Relaxed surfaces of WAl (Fd-3m)

Miller indices refer to the conventional cell with roughly a = 6.2 Å. A slab's termination, or an adsorbate's site, needn't be the most stable one. Unless it was free, the lattice is the bulk crystal's, which may come from another functional.

A (110) slab (8 Al and 8 W atoms), relaxed in RPBE:
16
Lattice="4.4453 0 0 0 6.2867 0 0 0 21.408" pbc="T T F"
Al 1.111 2.364 7.235
Al 3.334 3.923 7.235
W 3.334 0.764 7.486
W 1.111 5.523 7.486
Al 1.111 0.805 9.586
W 3.334 2.359 9.582
W 1.111 3.927 9.582
Al 3.334 5.482 9.586
W 3.334 0.784 11.826
Al 1.111 2.339 11.822
Al 3.334 3.948 11.822
W 1.111 5.503 11.826
W 3.334 2.38 13.922
W 1.111 3.907 13.922
Al 1.111 0.78 14.173
Al 3.334 5.507 14.173

A (110) slab with CO added as an adsorbate (16 Al, 1 C, 1 O and 16 W atoms), relaxed in RPBE with the first 16 atoms held:
34
Lattice="4.4453 6.2867 0 -4.4453 6.2867 0 0 0 21.408" pbc="T T F"
Al 1.111 2.364 5.985
Al -1.111 3.923 5.985
Al 1.111 8.65 5.985
Al -1.111 10.21 5.985
W -3.334 5.523 6.236
W 1.111 5.523 6.236
W -1.111 7.05 6.236
W 3.334 7.05 6.236
W -1.111 2.359 8.332
W 1.111 3.927 8.332
Al -1.111 5.482 8.336
Al 3.334 5.482 8.336
Al -3.334 7.091 8.336
Al 1.111 7.091 8.336
W -1.111 8.646 8.332
W 1.111 10.214 8.332
Al 1.113 2.309 10.565
Al -1.111 3.935 10.572
W -3.333 5.5 10.569
W 1.112 5.496 10.558
W -1.093 7.067 10.58
W 3.318 7.066 10.58
Al 1.112 8.632 10.568
Al -1.11 10.222 10.573
W -1.14 2.356 12.684
W -1.082 8.644 12.685
W 1.112 10.234 12.653
W 1.111 3.801 12.815
Al -1.093 5.486 12.894
Al 3.317 5.486 12.896
Al -3.333 7.035 12.909
Al 1.112 7.045 12.856
C 1.098 3.885 14.845
O 1.09 3.922 16.01

A (111) slab (6 Al and 6 W atoms), relaxed in RPBE:
12
Lattice="4.4453 0 0 -2.2227 3.8498 0 0 0 24.7214" pbc="T T F"
Al 2.223 0 7.471
W 2.223 2.567 8.381
W 0 1.283 9.067
Al 2.223 0 10.09
Al 2.223 2.567 11.005
W 0 1.283 11.946
W 2.223 0 12.776
Al 2.223 2.567 13.716
Al 0 1.283 14.631
W 2.223 0 15.655
W 2.223 2.567 16.34
Al 0 1.283 17.251

A (111) slab with CO added as an adsorbate (18 Al, 1 C, 1 O and 18 W atoms), relaxed in RPBE with the first 18 atoms held:
38
Lattice="0 7.6996 0 -6.668 3.8498 0 0 0 24.7214" pbc="T T F"
Al -4.445 3.85 6.221
Al 0 3.85 6.221
Al -2.223 7.7 6.221
W -2.223 2.567 7.131
W -4.445 6.416 7.131
W 0 6.416 7.131
W 0 1.283 7.817
W -2.223 5.133 7.817
W -4.445 8.983 7.817
Al -4.445 3.85 8.84
Al 0 3.85 8.84
Al -2.223 7.7 8.84
Al -2.223 2.567 9.755
Al -4.445 6.416 9.755
Al 0 6.416 9.755
W 0 1.283 10.696
W -2.223 5.133 10.696
W -4.445 8.983 10.696
W -4.461 3.84 11.526
W 0 3.867 11.528
W -2.208 7.69 11.526
Al -2.223 2.566 12.429
Al -4.445 6.416 12.429
Al 0 6.415 12.502
Al 0 1.306 13.374
Al -2.243 5.12 13.375
Al -4.425 8.971 13.375
W -4.463 3.839 14.428
W 0 3.867 14.423
W -2.205 7.689 14.427
W -2.223 2.566 15.044
W -4.444 6.416 15.044
W 0 6.414 15.321
Al 0 1.347 15.978
Al -2.279 5.1 15.981
Al -4.388 8.95 15.981
C -0.002 6.401 17.345
O -0.003 6.395 18.519
